Relaxed structures: amorphous C70H30 at 2.146 g/cm³

A learned potential made each cell by melting and quenching, and DFT then relaxed it at 0 K.

A cell of the glass, at a fixed density (C89H38), relaxed in r2SCAN+rVV10:
127
Lattice="9.4979 0 0 0 9.4979 0 0 0 9.4979" pbc="T T T"
C 3.097 4.847 0.007
H 6.742 4.998 0.148
C 1.118 8.181 0.422
C 2.431 7.765 0.515
C 4.874 8.396 0.489
H 6.949 2.005 0.63
C 9.222 5.243 0.587
C 8.618 6.601 0.631
C 7.274 9.27 0.581
H 3.168 2.387 0.675
C 1.231 2.947 0.812
C 7.557 1.216 1.063
C 2.225 2.061 1.067
C 9.368 2.893 1.314
H 5.067 3.782 1.271
C 8.711 4.135 1.326
C 3.221 5.507 1.346
C 0.13 7.537 1.339
H 4.491 1.132 1.411
C 7.392 6.814 1.424
H 4.922 8.178 1.544
C 8.768 1.523 1.606
C 2.716 6.786 1.577
C 7.385 8.301 1.746
C 2.443 0.984 1.932
C 6.778 5.737 1.937
H 0.642 6.839 1.977
C 3.769 0.696 2.087
C 4.562 3.636 2.222
C 7.601 4.501 2.159
H 4.235 2.614 2.271
C 8.804 8.449 2.322
C 9.434 0.39 2.394
C 3.478 4.629 2.416
H 5.818 5.815 2.414
H 6.613 8.571 2.461
C 1.443 0.283 2.734
C 2.361 7.15 2.87
H 5.297 3.745 3.018
C 4.236 0.103 3.28
H 6.057 1.169 3.303
C 2.006 8.519 3.404
H 0.465 3.8 3.475
C 7.765 4.197 3.485
C 2.781 4.842 3.601
C 0.493 0.965 3.685
C 8.809 7.763 3.666
H 0.504 2.04 3.753
C 2.285 6.145 3.823
C 5.415 0.497 3.86
H 0.147 7.126 3.905
H 4.113 2.498 3.963
C 9.131 4.202 4.033
H 6.461 6.455 4.037
C 3.332 8.796 3.989
H 7.478 1.803 4.19
H 4.906 5.629 4.254
H 1.368 8.317 4.26
H 6.932 8.387 4.279
C 6.679 4.348 4.421
H 0.295 0.465 4.625
C 5.949 5.68 4.584
C 7.834 7.868 4.555
C 3.455 2.795 4.746
C 2.72 3.902 4.704
C 9.312 5.034 5.062
C 5.662 0.189 5.213
C 7.242 2.06 5.226
C 6.381 3.322 5.246
C 1.92 6.449 5.159
C 3.665 8.226 5.195
H 8.412 5.452 5.467
H 3.77 0.993 5.713
H 8.203 2.321 5.659
C 1.054 5.419 5.799
C 6.639 0.895 5.933
C 2.721 7.341 5.857
C 4.799 8.745 5.866
C 3.494 1.997 5.969
C 1.931 4.199 5.977
C 6.043 5.874 6.026
C 7.932 7.494 5.965
H 0.073 8.813 6.182
C 5.403 3.588 6.286
C 1.263 2.941 6.519
C 2.18 1.901 6.613
H 2.697 4.484 6.717
C 5.329 4.877 6.735
C 7.036 6.588 6.655
C 8.896 8.126 6.674
H 0.746 5.796 6.772
C 4.628 2.53 6.96
C -0.001 2.751 7.116
H 5.231 1.662 7.155
C 2.721 7.414 7.239
C 6.885 0.548 7.285
H 8.911 4.794 7.253
C 4.857 8.628 7.254
C 8.563 3.8 7.445
C 2.024 0.835 7.481
H 2.884 0.248 7.709
C 9.257 1.47 7.68
H 1.913 6.985 7.798
C 3.744 8.042 7.925
C 8.056 0.826 8.011
C 7.359 6.224 8.008
C 5.917 9.208 7.971
C 0.819 0.62 8.071
C 7.384 3.749 8.091
C 8.898 8.059 8.103
C 4.034 2.969 8.218
C 5.203 5.099 8.193
H 6.907 2.819 8.371
H 1.836 3.578 8.408
H 4.917 6.123 8.432
H 3.264 2.312 8.572
C 6.707 4.991 8.565
H 0.999 5.96 8.624
C 8.293 6.916 8.702
C 4.21 4.165 8.775
H 2.925 5.665 8.794
C 0.36 9.01 8.937
C 8.37 9.272 8.998
C 0.758 5.133 9.266
C 3.673 8.127 9.318
C 1.704 4.057 9.377
C 5.966 8.997 9.355

A cell of the glass, at a fixed density (C89H38), relaxed in r2SCAN+rVV10:
127
Lattice="9.4979 0 0 0 9.4979 0 0 0 9.4979" pbc="T T T"
H 3.549 2.261 0.03
C 8.434 6.774 0.049
C 0.043 5.954 0.072
C 0.646 2.19 0.224
H 0.026 3.089 0.172
C 5.801 3.087 0.238
H 1.574 7.39 0.238
C 2.735 5.142 0.274
H 7.045 5.243 0.524
C 7.659 8.958 0.466
C 4.617 0.517 0.561
C 4.096 4.623 0.617
C 3.683 8.805 0.607
C 1.249 8.289 0.736
C 8.12 0.764 0.755
C 7.335 6.216 0.921
C 3.944 1.822 0.96
C 6.482 8.454 1.009
C 2.382 9.094 1.034
C 6.229 7.152 1.094
H 1.062 2.178 1.206
C 0.459 5.516 1.35
C 5.043 2.75 1.511
C 1.806 5.162 1.466
H 4.355 6.216 1.647
H 0.651 8.056 1.617
C 5.505 9.359 1.63
C 4.235 3.93 1.769
C 7.572 1.386 1.858
C 2.889 1.775 1.994
C 5.076 6.959 1.984
C 4.413 8.278 2.024
C 2.127 0.54 2.085
H 1.063 0.676 2.297
C 7.788 5.965 2.35
C 6.278 0.816 2.5
C 9.166 5.805 2.538
H 0.479 2.276 2.634
C 7.899 2.495 2.693
C 5.59 2.118 2.799
C 2.267 4.972 2.752
H 8.354 8.608 2.813
C 3.352 3.992 2.934
C 2.69 2.632 3.016
C 9.161 2.668 3.2
H 6.484 4.009 3.229
C 5.57 6.499 3.305
C 3.731 8.545 3.306
C 2.773 9.487 3.328
H 6.565 0.337 3.447
C 6.676 2.957 3.41
C 6.84 5.934 3.368
H 4.76 1.975 3.491
H 0.477 8.598 3.517
C 8.922 8.778 3.733
C 0.318 6.009 3.795
H 3.904 4.136 3.861
C 1.592 5.494 3.851
H 8.8 0.324 4.029
C 2.147 2.086 4.227
H 7.161 5.566 4.331
C 2.52 0.748 4.472
H 6.745 2.829 4.498
C 9.428 2.942 4.543
C 4.842 6.765 4.478
C 4.168 8.013 4.572
H 4.858 4.756 4.806
H 2.126 5.468 4.773
C 8.493 7.864 4.811
H 6.501 8.468 4.896
C 9.07 6.646 4.952
C 1.135 2.529 5.091
H 8.583 3.199 5.156
C 4.777 5.644 5.438
C 7.305 8.296 5.631
C 2.931 0.298 5.716
H 6.287 1.65 5.765
H 1.622 7.838 5.81
C 3.876 8.752 5.766
H 5.683 5.501 6.01
C 8.722 5.866 6.131
C 3.585 5.366 6.277
C 7.504 0.072 6.404
H 5.438 3.21 6.366
C 4.407 2.936 6.537
C 3.429 3.941 6.511
C 1.469 2.354 6.609
C 2.363 5.959 6.578
C 6.779 7.254 6.591
H 0.075 9.259 6.644
C 6.498 1.146 6.712
C 0.058 4.874 6.669
C 1.432 4.883 6.749
C 1.794 7.312 6.748
C 2.117 3.672 6.811
C 7.485 6.021 6.776
C 8.691 0.324 6.92
C 2.618 1.214 6.891
C 4.068 1.693 6.968
C 4.657 8.697 7.069
C 8.953 3.676 7.177
H 0.817 7.202 7.218
C 0.124 2.476 7.293
C 5.604 7.507 7.284
C 5.135 0.706 7.351
H 2.401 7.924 7.409
C 7.579 3.63 7.498
C 6.912 4.881 7.527
H 2.355 0.635 7.785
C 7.234 2.146 7.795
C 8.729 1.449 7.869
H 3.941 8.57 7.902
C 5.707 5.196 8.247
C 5.162 6.483 8.161
H 0.876 8.913 8.245
H 0.797 6.004 8.802
H 4.327 6.746 8.796
H 6.222 9.42 8.809
C 5.526 0.77 8.856
C 6.339 2.022 8.982
H 1.486 2.334 9.044
H 2.355 4.478 8.98
C 0.33 8.999 9.171
C 9.281 1.004 9.339
C 5.228 4.311 9.261
H 2.74 6.138 9.313
C 8.558 8.158 9.292

A cell of the glass, at a fixed density (C88H38), relaxed in r2SCAN+rVV10:
126
Lattice="9.4634 0 0 0 9.4634 0 0 0 9.4634" pbc="T T T"
C 5.847 4.76 0.008
C 7.24 8.814 0.045
C 5.304 0.692 0.052
H 3.832 2.202 0.238
C 6.457 3.511 0.193
C 1.734 6.557 0.163
C 1.127 3.381 0.288
C 7.631 0.787 0.523
C 0.467 5.729 0.542
H 1.573 7.568 0.5
C 1.477 2.115 0.743
H 2.541 6.188 0.796
H 4.508 6.219 0.812
C 4.988 5.265 0.966
H 6.64 6.998 1.001
C 6.265 1.266 1.091
C 1.017 4.476 1.103
C 6.038 2.715 1.229
C 7.119 7.941 1.27
H 0.21 8.513 1.333
H 9.442 6.266 1.365
C 8.559 0.824 1.705
H 8.077 7.671 1.717
H 8.278 3.721 1.931
C 0.152 9.46 1.854
C 1.632 1.844 2.113
H 3.868 0.154 2.245
C 4.794 4.591 2.165
C 5.276 3.256 2.28
C 6.288 8.648 2.308
C 6.021 0.502 2.368
C 1.439 4.319 2.407
C 1.34 0.457 2.532
H 6.816 5.025 2.575
C 8.312 1.746 2.793
C 8.206 3.09 2.801
C 1.626 2.988 2.934
C 5.648 7.638 3.081
C 4.273 7.676 3.104
C 3.605 9.041 3.145
C 3.524 6.515 3.216
C 2.115 8.966 3.154
C 4.15 5.202 3.263
C 7.186 5.6 3.403
C 2.149 6.558 3.417
C 5.032 2.544 3.468
C 1.522 5.249 3.49
C 1.46 7.747 3.549
C 5.517 1.136 3.664
C 6.644 6.794 3.696
H 9.077 8.692 3.653
C 0.106 7.807 4.013
C 8.289 3.621 4.128
C 8.104 1.34 4.234
C 4.37 0.316 4.313
C 1.527 3.138 4.339
C 8.104 4.952 4.294
C 3.952 4.495 4.432
H 8.605 0.419 4.519
C 4.336 3.153 4.511
C 6.671 1.32 4.637
C 1.733 4.528 4.643
H 7.145 8.666 4.682
C 8.734 7.123 4.819
C 7.31 7.597 4.828
H 4.868 8.957 4.838
H 0.918 1.235 4.9
C 8.686 2.503 5.089
C 0.764 2.259 5.204
C 3.623 1.029 5.389
C 2.929 5.014 5.43
H 1.854 9.427 5.427
C 8.611 5.759 5.452
H 2.905 6.101 5.46
C 3.771 2.374 5.61
H 0.046 5.317 5.893
H 4.724 6.354 5.882
C 6.708 6.993 6.03
H 0.068 9.44 6
C 2.637 0.218 6.144
C 6.6 1.697 6.074
H 1.066 2.375 6.24
H 5.77 2.345 6.343
H 5.942 4.383 6.33
C 7.405 5.887 6.332
C 7.959 2.342 6.466
C 5.309 7.029 6.512
H 6.437 0.804 6.724
H 4.931 9.214 6.726
C 3.4 3.118 6.808
C 3.111 4.457 6.772
C 3.02 8.374 6.767
H 2.156 0.852 6.893
H 8.269 8.66 6.877
C 6.719 4.746 7.025
C 4.494 8.257 6.993
C 9.122 9.33 6.995
C 8.658 1.295 7.434
C 7.676 3.615 7.378
C 1.995 7.682 7.369
H 1.117 3.608 7.588
H 3.386 2.597 7.753
C 2.807 5.236 7.935
C 5.438 6.59 7.923
C 0.751 8.551 7.878
H 9.211 6.071 7.98
C 5.988 5.407 8.212
C 2.21 6.462 8.183
C 0.104 1.885 8.402
C 0.476 3.32 8.422
C 8.678 4.081 8.41
H 0.149 7.833 8.44
H 3.482 0.846 8.486
C 4.916 7.896 8.482
C 8.11 1.692 8.848
C 7.532 3.083 8.784
H 2.957 4.657 8.844
H 7.915 8.362 8.787
C 8.881 5.519 8.865
C 1.447 9.397 8.891
C 5.836 8.954 9.008
C 1.124 1.184 9.142
H 4.042 7.829 9.146
C 4.128 1.276 9.228
H 7.946 5.979 9.174
H 2.254 8.962 9.458

A cell of the glass, at a fixed density (C89H38), relaxed in r2SCAN+rVV10:
127
Lattice="9.4979 0 0 0 9.4979 0 0 0 9.4979" pbc="T T T"
H 2.35 0.917 0.128
H 3.298 7.955 0.1
H 4.06 0.685 0.244
C 2.565 5.994 0.209
C 0.405 1.562 0.259
C 3.196 3.32 0.311
C 8.124 3.793 0.307
C 6.677 4.276 0.334
C 8.856 6.319 0.314
C 8.563 0.955 0.376
C 9.207 4.887 0.54
H 0.969 8.446 0.512
C 4.638 2.802 0.56
C 3.101 4.841 0.747
H 5.64 0.95 0.934
C 4.621 1.333 0.92
C 2.788 7.38 0.898
C 7.458 8.25 0.906
C 1.719 1.255 0.96
C 8.358 9.294 1.081
H 8.233 3.112 1.15
C 2.307 2.65 1.406
H 6.407 4.421 1.378
C 7.951 6.918 1.369
C 1.604 8.22 1.353
H 4.978 3.201 1.482
H 1.462 3.308 1.566
H 0.003 4.815 1.592
H 7.148 6.237 1.624
H 9.098 9.084 1.859
C 1.842 0.118 2.043
C 3.754 4.947 2.027
C 3.74 7.346 2.019
H 1.028 7.598 2.044
H 8.573 7.013 2.264
C 4.088 1.379 2.394
C 4.363 6.159 2.381
C 3.202 2.598 2.689
C 4.048 8.488 2.722
C 3.212 0.214 2.803
C 4.02 3.852 2.83
C 0.73 0.186 3.048
C 5.383 1.429 3.152
C 0.042 1.399 3.305
H 2.02 4.818 3.273
C 5.447 6.162 3.25
C 5.329 8.532 3.289
C 6.026 0.25 3.407
C 6.06 2.616 3.374
C 7.49 2.639 3.42
C 5.34 3.819 3.378
H 0.65 5.874 3.357
C 8.146 1.415 3.464
C 0.198 3.764 3.546
C 8.259 3.83 3.533
C 0.83 2.514 3.564
C 6.085 4.967 3.562
C 6.007 7.368 3.599
C 7.399 0.239 3.703
C 1.074 4.965 3.788
C 7.486 4.996 3.853
C 2.311 2.234 4.008
C 2.86 0.655 4.263
C 7.239 7.375 4.255
C 7.914 8.607 4.336
C 7.969 6.195 4.361
C 0.754 9.111 4.372
H 3.993 6.533 4.452
H 8.985 6.292 4.7
H 3.796 0.845 4.77
C 9.146 8.651 4.999
C 1.956 9.28 5.063
H 9.357 3.629 5.294
C 1.334 5.063 5.276
H 5.168 8.93 5.33
H 4.679 2.832 5.395
H 7.117 2.855 5.397
C 3.475 6.592 5.38
C 2.564 2.742 5.464
C 2.337 5.754 5.827
H 8.54 2.015 5.897
H 6.295 0.766 5.96
C 3.795 2.877 6.017
C 0.506 4.052 6.034
H 6.179 4.305 6.058
H 0.758 1.909 6.17
C 2.15 8.449 6.216
C 7.601 2.451 6.268
C 3.497 7.87 6.255
C 4.675 8.825 6.293
C 1.361 2.801 6.403
H 8.523 5.445 6.42
C 9.207 8.349 6.436
H 4.335 0.318 6.603
C 6.782 1.314 6.746
H 8.409 7.669 6.737
C 4.003 6.588 6.825
C 8.938 4.591 6.949
C 1.049 7.915 6.893
H 8.934 9.313 6.923
C 6.374 4.345 7.136
C 2.867 5.702 7.243
C 7.825 3.578 7.262
C 5.383 6.768 7.29
C 5.57 8.235 7.332
C 4.025 3.08 7.421
H 3.261 4.72 7.433
C 6.368 5.845 7.442
H 7.324 6.256 7.75
C 1.605 2.77 7.897
C 5.301 3.576 7.88
H 9.33 4.983 7.872
C 6.849 0.802 8.011
C 1.041 7.055 8.049
C 6.28 8.948 8.28
C 2.894 2.957 8.369
C 2.071 6.184 8.369
C 8.343 2.872 8.548
C 0.401 2.455 8.691
H 8.901 8.123 8.817
C 7.691 1.546 8.91
C 9.383 7.16 8.889
C 5.624 3.426 9.188
H 6.624 5.267 9.373
C 6.501 8.166 9.442
H 0.599 4.613 9.485
H 5.931 7.244 9.458

A cell of the glass, at a fixed density (C88H38), relaxed in r2SCAN+rVV10:
126
Lattice="9.4634 0 0 0 9.4634 0 0 0 9.4634" pbc="T T T"
C 2.968 0.853 0.054
C 6.239 4.018 0.07
C 7.615 3.833 0.33
H 0.276 6.699 0.299
H 7.222 1.251 0.378
C 9.336 0.991 0.534
C 4.104 5.268 0.667
H 2.26 7.608 0.705
C 8.017 0.617 0.762
C 5.009 8.836 0.792
C 5.474 4.904 0.889
C 0.915 6.055 0.903
H 4.26 8.137 1.134
C 0.846 0.17 1.226
C 2.211 0.356 1.182
H 5.29 1.846 1.214
C 8.328 4.764 1.151
C 0.376 4.879 1.287
H 3.86 2.878 1.37
C 2.102 6.801 1.427
C 6.214 8.497 1.359
C 7.583 8.871 1.373
C 3.49 6.149 1.593
C 4.511 2.189 1.893
C 7.574 5.634 1.92
C 6.178 5.447 1.988
H 6.075 7.653 2.012
C 8.499 8.017 2.09
H 8.609 2.919 2.236
C 1.002 3.898 2.181
H 6.996 2.18 2.332
C 0.395 8.644 2.331
C 2.948 0.098 2.408
H 3.048 4.549 2.389
C 3.895 1.025 2.639
C 8.286 6.731 2.62
C 0.117 2.969 2.67
C 2.298 3.883 2.731
C 4.226 6.475 2.744
C 1.51 7.592 2.718
C 5.486 5.981 3.059
C 5.203 2.621 3.208
H 7.128 3.677 3.185
H 0.287 9.273 3.23
C 6.714 2.678 3.267
C 2.631 8.408 3.346
H 4.724 8.274 3.497
C 3.887 7.595 3.633
C 9.129 6.181 3.682
C 0.984 6.607 3.74
C 4.596 1.414 3.841
C 0.38 2.193 3.774
C 2.667 3.044 3.76
C 1.685 2.205 4.293
C 4.102 2.847 4.266
H 5.722 9.181 4.3
C 7.388 1.88 4.367
C 6.117 6.255 4.427
H 6.625 7.236 4.378
C 8.714 1.601 4.453
C 8.644 5.303 4.7
C 5.291 0.59 4.807
C 1.782 6.201 4.809
C 2.159 8.63 4.849
H 6.753 4.232 4.922
H 1.087 8.827 4.879
C 7.15 5.237 5.015
C 3.905 7.072 5.053
H 9.01 0.923 5.231
H 7.603 9.051 5.332
C 2.921 0.247 5.447
C 6.462 1.315 5.419
C 4.972 6.371 5.417
C 2.111 1.478 5.493
C 0.158 4.671 5.541
C 1.524 5.038 5.534
C 2.492 7.314 5.496
C 4.538 3.098 5.692
C 4.293 0.108 5.815
H 1.22 1.164 6.037
H 2.63 2.169 6.126
H 7.071 5.429 6.088
C 7.176 0.154 6.183
C 5.715 2.417 6.186
H 8.255 7.034 6.157
H 5.081 5.928 6.393
C 0.036 3.82 6.732
C 3.801 3.837 6.666
C 2.33 4.365 6.718
H 0.986 6.627 6.822
C 1.792 7.34 6.931
C 6.25 8.708 6.91
C 4.883 8.9 6.87
H 8.916 1.278 6.98
C 8.335 0.387 7.19
C 1.261 3.361 7.243
C 8.319 7.372 7.195
C 1.054 8.587 7.293
C 9.173 8.609 7.257
H 1.605 0.034 7.453
C 6.155 2.601 7.466
H 7.647 4.49 7.501
C 8.482 3.827 7.653
C 6.925 7.664 7.746
H 3.281 1.838 7.766
H 6.994 2.02 7.783
H 8.761 6.548 7.763
C 2.756 6.7 7.824
H 6.319 6.753 7.769
C 4.345 4.001 7.958
C 2.414 5.295 8.06
C 4.228 8.649 8.143
H 7.869 0.525 8.162
C 1.305 2.419 8.33
C 5.582 3.506 8.343
C 3.805 7.31 8.367
C 2.539 1.691 8.54
H 1.406 5.277 8.469
H 5.018 1.02 8.834
H 7.037 7.954 8.796
C 8.545 3.149 8.861
C 3.408 4.587 8.964
H 4.439 6.721 9.018
C 0.116 2.19 9.116
C 4.375 0.229 9.222
H 2.861 3.743 9.416
